Relaxed structures from a DFT study of SiH3OCH(CH3)2 adsorbed on Si-terminated C49-TiSi2(021) (axes a < c < b)

They can include metastable forms and reference structures, such as a clean host or a free molecule. Learned potentials proposed many of the starting structures, and made any amorphous part.

A slab (C3H10OSi61Ti30), relaxed in rev-vdW-DF2 with the first 50 atoms held:
105
Lattice="11.7086 0 0 -1.6479 11.592 0 0 0 27.5" pbc="T T F"
Si 1.822 2.099 6
Si 10.859 4.418 6
Si 8.188 6.736 6
Si 5.517 9.055 6
Si 2.845 11.373 6
Si 8.806 2.053 6.371
Si 6.135 4.371 6.371
Si 3.464 6.689 6.371
Si 0.793 9.008 6.371
Si 9.83 11.326 6.371
Ti 7.108 0.096 7.026
Ti 4.437 2.414 7.026
Ti 1.766 4.732 7.026
Ti -0.906 7.051 7.026
Ti 8.132 9.369 7.026
Ti 11.299 2.226 7.299
Ti 8.627 4.544 7.299
Ti 5.956 6.863 7.299
Ti 3.285 9.181 7.299
Ti 0.614 11.499 7.299
Si 9.6 0.269 7.954
Si 6.929 2.587 7.954
Si 4.258 4.906 7.954
Si 1.586 7.224 7.954
Si -1.085 9.543 7.954
Si 4.876 0.222 8.325
Si 2.205 2.541 8.325
Si -0.466 4.859 8.325
Si 8.571 7.177 8.325
Si 5.9 9.496 8.325
Si 0.732 0.844 9.162
Si 9.77 3.162 9.162
Si 7.098 5.481 9.162
Si 4.427 7.799 9.162
Si 1.756 10.117 9.162
Si 7.717 0.797 9.533
Si 5.045 3.115 9.533
Si 2.374 5.434 9.533
Si -0.297 7.752 9.533
Si 8.74 10.07 9.533
Ti 3.347 1.158 10.188
Ti 0.676 3.477 10.188
Ti 9.713 5.795 10.188
Ti 7.042 8.114 10.188
Ti 4.371 10.432 10.188
Ti 10.209 0.97 10.46
Ti 7.538 3.289 10.46
Ti 4.866 5.607 10.46
Ti 2.195 7.926 10.46
Ti -0.476 10.244 10.46
Si 5.843 1.337 11.135
Si 3.171 3.656 11.137
Si 0.502 5.977 11.138
Si 9.541 8.293 11.136
Si 6.869 10.609 11.134
Si 1.148 1.32 11.518
Si 10.186 3.641 11.515
Si 7.514 5.96 11.515
Si 4.84 8.277 11.518
Si 2.167 10.591 11.516
Si 8.714 1.946 12.328
Si 6.043 4.263 12.327
Si 3.368 6.58 12.326
Si 0.694 8.894 12.303
Si 9.736 11.217 12.326
Si 3.92 1.82 12.814
Si 1.254 4.143 12.823
Si 10.29 6.461 12.817
Si 7.619 8.778 12.82
Si 4.951 11.091 12.804
Ti 11.25 2.172 13.339
Ti 8.579 4.488 13.333
Ti 5.91 6.806 13.338
Ti 3.225 9.126 13.337
Ti 0.565 11.431 13.339
Ti 6.458 2.042 13.612
Ti 3.79 4.364 13.613
Ti 1.112 6.711 13.62
Ti 10.173 9.001 13.613
Ti 7.48 11.32 13.611
Si 4.8 0.113 14.347
Si 2.121 2.44 14.37
Si -0.548 4.768 14.368
Si 8.494 7.087 14.371
Si 5.81 9.398 14.369
Si 8.884 2.147 14.643
Si 6.221 4.459 14.642
Si 3.553 6.783 14.639
Si 9.904 11.422 14.639
Si 0.848 9.09 14.685
H 1.001 11.351 16.403
O 1.102 9.343 16.756
H 0.873 6.821 17.007
C 1.063 10.725 17.31
H 3.225 10.853 17.395
H -1.084 10.612 17.557
H 3.011 7.824 17.703
Si 1.53 7.97 17.674
C 2.354 11.034 18.041
C -0.196 10.905 18.135
H 4.008 0.505 18.323
H 1.349 0.375 18.404
H 2.453 10.441 18.964
H 1.009 8.181 19.053
H -0.164 10.318 19.064

A slab (C3H10OSi61Ti30), relaxed in rev-vdW-DF2 with the first 50 atoms held:
105
Lattice="11.7086 0 0 -1.6479 11.592 0 0 0 27.5" pbc="T T F"
Si 1.822 2.099 6
Si 10.859 4.418 6
Si 8.188 6.736 6
Si 5.517 9.055 6
Si 2.845 11.373 6
Si 8.806 2.053 6.371
Si 6.135 4.371 6.371
Si 3.464 6.689 6.371
Si 0.793 9.008 6.371
Si 9.83 11.326 6.371
Ti 7.108 0.096 7.026
Ti 4.437 2.414 7.026
Ti 1.766 4.732 7.026
Ti -0.906 7.051 7.026
Ti 8.132 9.369 7.026
Ti 11.299 2.226 7.299
Ti 8.627 4.544 7.299
Ti 5.956 6.863 7.299
Ti 3.285 9.181 7.299
Ti 0.614 11.499 7.299
Si 9.6 0.269 7.954
Si 6.929 2.587 7.954
Si 4.258 4.906 7.954
Si 1.586 7.224 7.954
Si -1.085 9.543 7.954
Si 4.876 0.222 8.325
Si 2.205 2.541 8.325
Si -0.466 4.859 8.325
Si 8.571 7.177 8.325
Si 5.9 9.496 8.325
Si 0.732 0.844 9.162
Si 9.77 3.162 9.162
Si 7.098 5.481 9.162
Si 4.427 7.799 9.162
Si 1.756 10.117 9.162
Si 7.717 0.797 9.533
Si 5.045 3.115 9.533
Si 2.374 5.434 9.533
Si -0.297 7.752 9.533
Si 8.74 10.07 9.533
Ti 3.347 1.158 10.188
Ti 0.676 3.477 10.188
Ti 9.713 5.795 10.188
Ti 7.042 8.114 10.188
Ti 4.371 10.432 10.188
Ti 10.209 0.97 10.46
Ti 7.538 3.289 10.46
Ti 4.866 5.607 10.46
Ti 2.195 7.926 10.46
Ti -0.476 10.244 10.46
Si 5.846 1.339 11.137
Si 3.174 3.654 11.137
Si 0.501 5.973 11.135
Si 9.536 8.294 11.134
Si 6.868 10.612 11.135
Si 1.145 1.323 11.518
Si 10.18 3.635 11.516
Si 7.514 5.956 11.518
Si 4.843 8.277 11.516
Si 2.17 10.597 11.515
Si 8.706 1.937 12.298
Si 6.043 4.261 12.33
Si 3.371 6.582 12.327
Si 0.7 8.902 12.328
Si 9.735 11.219 12.329
Si 3.926 1.823 12.825
Si 1.252 4.138 12.813
Si 10.284 6.465 12.803
Si 7.618 8.779 12.819
Si 4.947 11.096 12.814
Ti 11.237 2.171 13.339
Ti 8.583 4.476 13.341
Ti 5.907 6.808 13.339
Ti 3.235 9.124 13.332
Ti 0.566 11.444 13.339
Ti 6.489 2.041 13.616
Ti 3.79 4.365 13.615
Ti 1.115 6.683 13.612
Ti 10.153 9.002 13.611
Ti 7.475 11.34 13.608
Si -0.558 4.774 14.346
Si 4.798 0.124 14.366
Si 2.116 2.443 14.369
Si 8.487 7.077 14.367
Si 5.82 9.408 14.37
Si 6.223 4.465 14.645
Si 3.541 6.785 14.642
Si 0.874 9.099 14.643
Si 9.908 11.42 14.643
Si 8.884 2.126 14.684
H 11.016 2.814 16.436
O 9.058 2.304 16.72
H 6.526 1.994 16.945
C 10.37 2.688 17.322
H 9.797 4.772 17.343
H 7.953 0.085 17.572
H 10.956 0.621 17.613
Si 7.785 1.561 17.596
C 10.214 4.018 18.027
C 10.915 1.563 18.179
H -0.506 4.372 18.357
H 0.232 1.817 18.486
H 9.564 3.933 18.911
H 7.88 2.083 18.987
H 10.319 1.413 19.092

A slab (C3H10OSi61Ti30), relaxed in rev-vdW-DF2 with the first 50 atoms held:
105
Lattice="11.7086 0 0 -1.6479 11.592 0 0 0 27.5" pbc="T T F"
Si 1.822 2.099 6
Si 10.859 4.418 6
Si 8.188 6.736 6
Si 5.517 9.055 6
Si 2.845 11.373 6
Si 8.806 2.053 6.371
Si 6.135 4.371 6.371
Si 3.464 6.689 6.371
Si 0.793 9.008 6.371
Si 9.83 11.326 6.371
Ti 7.108 0.096 7.026
Ti 4.437 2.414 7.026
Ti 1.766 4.732 7.026
Ti -0.906 7.051 7.026
Ti 8.132 9.369 7.026
Ti 11.299 2.226 7.299
Ti 8.627 4.544 7.299
Ti 5.956 6.863 7.299
Ti 3.285 9.181 7.299
Ti 0.614 11.499 7.299
Si 9.6 0.269 7.954
Si 6.929 2.587 7.954
Si 4.258 4.906 7.954
Si 1.586 7.224 7.954
Si -1.085 9.543 7.954
Si 4.876 0.222 8.325
Si 2.205 2.541 8.325
Si -0.466 4.859 8.325
Si 8.571 7.177 8.325
Si 5.9 9.496 8.325
Si 0.732 0.844 9.162
Si 9.77 3.162 9.162
Si 7.098 5.481 9.162
Si 4.427 7.799 9.162
Si 1.756 10.117 9.162
Si 7.717 0.797 9.533
Si 5.045 3.115 9.533
Si 2.374 5.434 9.533
Si -0.297 7.752 9.533
Si 8.74 10.07 9.533
Ti 3.347 1.158 10.188
Ti 0.676 3.477 10.188
Ti 9.713 5.795 10.188
Ti 7.042 8.114 10.188
Ti 4.371 10.432 10.188
Ti 10.209 0.97 10.46
Ti 7.538 3.289 10.46
Ti 4.866 5.607 10.46
Ti 2.195 7.926 10.46
Ti -0.476 10.244 10.46
Si 5.845 1.337 11.135
Si 3.171 3.656 11.133
Si 0.503 5.972 11.132
Si 9.539 8.293 11.133
Si 6.867 10.61 11.154
Si 1.137 1.317 11.511
Si 10.182 3.629 11.512
Si 7.514 5.961 11.506
Si 4.838 8.273 11.511
Si 2.173 10.597 11.507
Si 8.711 1.928 12.334
Si 6.044 4.267 12.323
Si 3.369 6.579 12.323
Si 0.703 8.902 12.321
Si 9.719 11.215 12.332
Si 3.924 1.833 12.802
Si 1.253 4.143 12.81
Si 10.302 6.46 12.8
Si 7.633 8.78 12.827
Si 4.944 11.111 12.829
Ti 8.581 4.503 13.321
Ti 5.913 6.799 13.328
Ti 3.228 9.129 13.329
Ti 0.578 11.446 13.318
Ti 11.252 2.168 13.351
Ti 6.459 2.061 13.614
Ti 3.791 4.367 13.61
Ti 1.12 6.685 13.61
Ti 10.169 9.004 13.611
Ti 7.477 11.319 13.705
Si 5.74 9.312 14.284
Si 4.77 0.144 14.359
Si 2.128 2.449 14.366
Si -0.545 4.771 14.369
Si 8.51 7.064 14.351
Si 8.907 2.218 14.637
Si 6.217 4.472 14.64
Si 3.539 6.775 14.641
Si 0.88 9.101 14.638
Si 9.972 11.439 14.635
H 7.604 11.147 15.616
H 8.055 8.887 16.505
H 6.925 0.153 16.573
Si 6.691 11.393 16.834
H 9.074 0.913 17.516
H 6.331 7.396 17.479
C 7.784 8.993 17.575
O 6.724 9.977 17.663
H 7.969 6.875 17.959
H 9.4 10.402 17.953
C 7.218 7.673 18.066
H 9.81 8.701 18.267
C 9.009 9.451 18.349
H 6.93 7.748 19.125
H 8.765 9.591 19.413

A slab (C3H10OSi61Ti30), relaxed in rev-vdW-DF2 with the first 50 atoms held:
105
Lattice="11.7086 0 0 -1.6479 11.592 0 0 0 27.5" pbc="T T F"
Si 1.822 2.099 6
Si 10.859 4.418 6
Si 8.188 6.736 6
Si 5.517 9.055 6
Si 2.845 11.373 6
Si 8.806 2.053 6.371
Si 6.135 4.371 6.371
Si 3.464 6.689 6.371
Si 0.793 9.008 6.371
Si 9.83 11.326 6.371
Ti 7.108 0.096 7.026
Ti 4.437 2.414 7.026
Ti 1.766 4.732 7.026
Ti -0.906 7.051 7.026
Ti 8.132 9.369 7.026
Ti 11.299 2.226 7.299
Ti 8.627 4.544 7.299
Ti 5.956 6.863 7.299
Ti 3.285 9.181 7.299
Ti 0.614 11.499 7.299
Si 9.6 0.269 7.954
Si 6.929 2.587 7.954
Si 4.258 4.906 7.954
Si 1.586 7.224 7.954
Si -1.085 9.543 7.954
Si 4.876 0.222 8.325
Si 2.205 2.541 8.325
Si -0.466 4.859 8.325
Si 8.571 7.177 8.325
Si 5.9 9.496 8.325
Si 0.732 0.844 9.162
Si 9.77 3.162 9.162
Si 7.098 5.481 9.162
Si 4.427 7.799 9.162
Si 1.756 10.117 9.162
Si 7.717 0.797 9.533
Si 5.045 3.115 9.533
Si 2.374 5.434 9.533
Si -0.297 7.752 9.533
Si 8.74 10.07 9.533
Ti 3.347 1.158 10.188
Ti 0.676 3.477 10.188
Ti 9.713 5.795 10.188
Ti 7.042 8.114 10.188
Ti 4.371 10.432 10.188
Ti 10.209 0.97 10.46
Ti 7.538 3.289 10.46
Ti 4.866 5.607 10.46
Ti 2.195 7.926 10.46
Ti -0.476 10.244 10.46
Si 5.843 1.337 11.137
Si 3.172 3.655 11.136
Si 0.501 5.977 11.133
Si 9.54 8.293 11.135
Si 6.869 10.609 11.136
Si 1.149 1.32 11.519
Si 10.186 3.64 11.516
Si 7.513 5.959 11.516
Si 4.84 8.278 11.518
Si 2.168 10.592 11.517
Si 8.714 1.946 12.328
Si 6.043 4.263 12.327
Si 3.37 6.581 12.327
Si 0.693 8.896 12.296
Si 9.738 11.219 12.33
Si 3.919 1.819 12.818
Si 1.252 4.146 12.817
Si 10.29 6.46 12.814
Si 7.62 8.777 12.82
Si 4.948 11.091 12.809
Ti 11.252 2.171 13.343
Ti 8.58 4.487 13.335
Ti 5.909 6.806 13.339
Ti 3.223 9.125 13.339
Ti 0.566 11.429 13.34
Ti 6.459 2.043 13.615
Ti 3.788 4.365 13.613
Ti 1.11 6.712 13.604
Ti 10.175 8.998 13.608
Ti 7.481 11.319 13.613
Si 4.798 0.115 14.358
Si 2.114 2.449 14.366
Si -0.542 4.775 14.371
Si 8.495 7.085 14.37
Si 5.812 9.396 14.369
Si 8.884 2.146 14.644
Si 6.219 4.46 14.642
Si 3.545 6.785 14.64
Si 9.908 11.414 14.646
Si 0.849 9.084 14.676
H 0.981 7.163 16.529
O 1.056 9.195 16.741
H 2.431 0.132 16.831
H 10.493 7.939 17.334
C 0.941 7.856 17.39
Si 1.422 10.627 17.595
H 3.078 7.746 17.734
H 2.897 10.79 17.689
C -0.412 7.736 18.057
C 2.137 7.604 18.285
H -0.54 6.707 18.427
H 2.105 6.562 18.636
H -0.51 8.423 18.91
H 0.825 10.494 18.953
H 2.135 8.256 19.172

A slab (C3H10OSi61Ti30), relaxed in rev-vdW-DF2 with the first 50 atoms held:
105
Lattice="11.7086 0 0 -1.6479 11.592 0 0 0 27.5" pbc="T T F"
Si 1.822 2.099 6
Si 10.859 4.418 6
Si 8.188 6.736 6
Si 5.517 9.055 6
Si 2.845 11.373 6
Si 8.806 2.053 6.371
Si 6.135 4.371 6.371
Si 3.464 6.689 6.371
Si 0.793 9.008 6.371
Si 9.83 11.326 6.371
Ti 7.108 0.096 7.026
Ti 4.437 2.414 7.026
Ti 1.766 4.732 7.026
Ti -0.906 7.051 7.026
Ti 8.132 9.369 7.026
Ti 11.299 2.226 7.299
Ti 8.627 4.544 7.299
Ti 5.956 6.863 7.299
Ti 3.285 9.181 7.299
Ti 0.614 11.499 7.299
Si 9.6 0.269 7.954
Si 6.929 2.587 7.954
Si 4.258 4.906 7.954
Si 1.586 7.224 7.954
Si -1.085 9.543 7.954
Si 4.876 0.222 8.325
Si 2.205 2.541 8.325
Si -0.466 4.859 8.325
Si 8.571 7.177 8.325
Si 5.9 9.496 8.325
Si 0.732 0.844 9.162
Si 9.77 3.162 9.162
Si 7.098 5.481 9.162
Si 4.427 7.799 9.162
Si 1.756 10.117 9.162
Si 7.717 0.797 9.533
Si 5.045 3.115 9.533
Si 2.374 5.434 9.533
Si -0.297 7.752 9.533
Si 8.74 10.07 9.533
Ti 3.347 1.158 10.188
Ti 0.676 3.477 10.188
Ti 9.713 5.795 10.188
Ti 7.042 8.114 10.188
Ti 4.371 10.432 10.188
Ti 10.209 0.97 10.46
Ti 7.538 3.289 10.46
Ti 4.866 5.607 10.46
Ti 2.195 7.926 10.46
Ti -0.476 10.244 10.46
Si 5.845 1.337 11.135
Si 3.171 3.656 11.133
Si 0.503 5.972 11.133
Si 9.539 8.293 11.133
Si 6.867 10.61 11.153
Si 1.137 1.318 11.511
Si 10.182 3.63 11.512
Si 7.514 5.961 11.506
Si 4.838 8.273 11.512
Si 2.174 10.597 11.507
Si 8.711 1.928 12.334
Si 6.044 4.267 12.323
Si 3.369 6.579 12.323
Si 0.703 8.902 12.321
Si 9.719 11.215 12.332
Si 3.924 1.833 12.802
Si 1.253 4.143 12.81
Si 10.302 6.46 12.801
Si 7.633 8.781 12.826
Si 4.944 11.11 12.83
Ti 8.58 4.503 13.321
Ti 5.913 6.8 13.328
Ti 3.228 9.129 13.33
Ti 0.578 11.447 13.318
Ti 11.251 2.168 13.351
Ti 6.459 2.061 13.614
Ti 3.791 4.367 13.61
Ti 1.12 6.685 13.61
Ti 10.169 9.005 13.611
Ti 7.478 11.319 13.704
Si 5.743 9.311 14.286
Si 4.771 0.144 14.359
Si 2.128 2.449 14.366
Si -0.545 4.771 14.369
Si 8.509 7.066 14.352
Si 8.906 2.218 14.637
Si 6.217 4.472 14.64
Si 3.54 6.775 14.641
Si 0.88 9.101 14.638
Si 9.972 11.44 14.634
H 7.609 11.155 15.614
H 8.156 8.929 16.533
H 6.923 0.113 16.581
Si 6.698 11.387 16.836
H 9.06 0.926 17.509
H 6.5 7.374 17.525
C 7.876 9.039 17.6
O 6.771 9.975 17.668
H 8.158 6.939 18.019
H 9.424 10.528 17.963
C 7.371 7.703 18.11
H 9.91 8.853 18.307
C 9.075 9.566 18.373
H 7.075 7.781 19.167
H 8.818 9.712 19.433
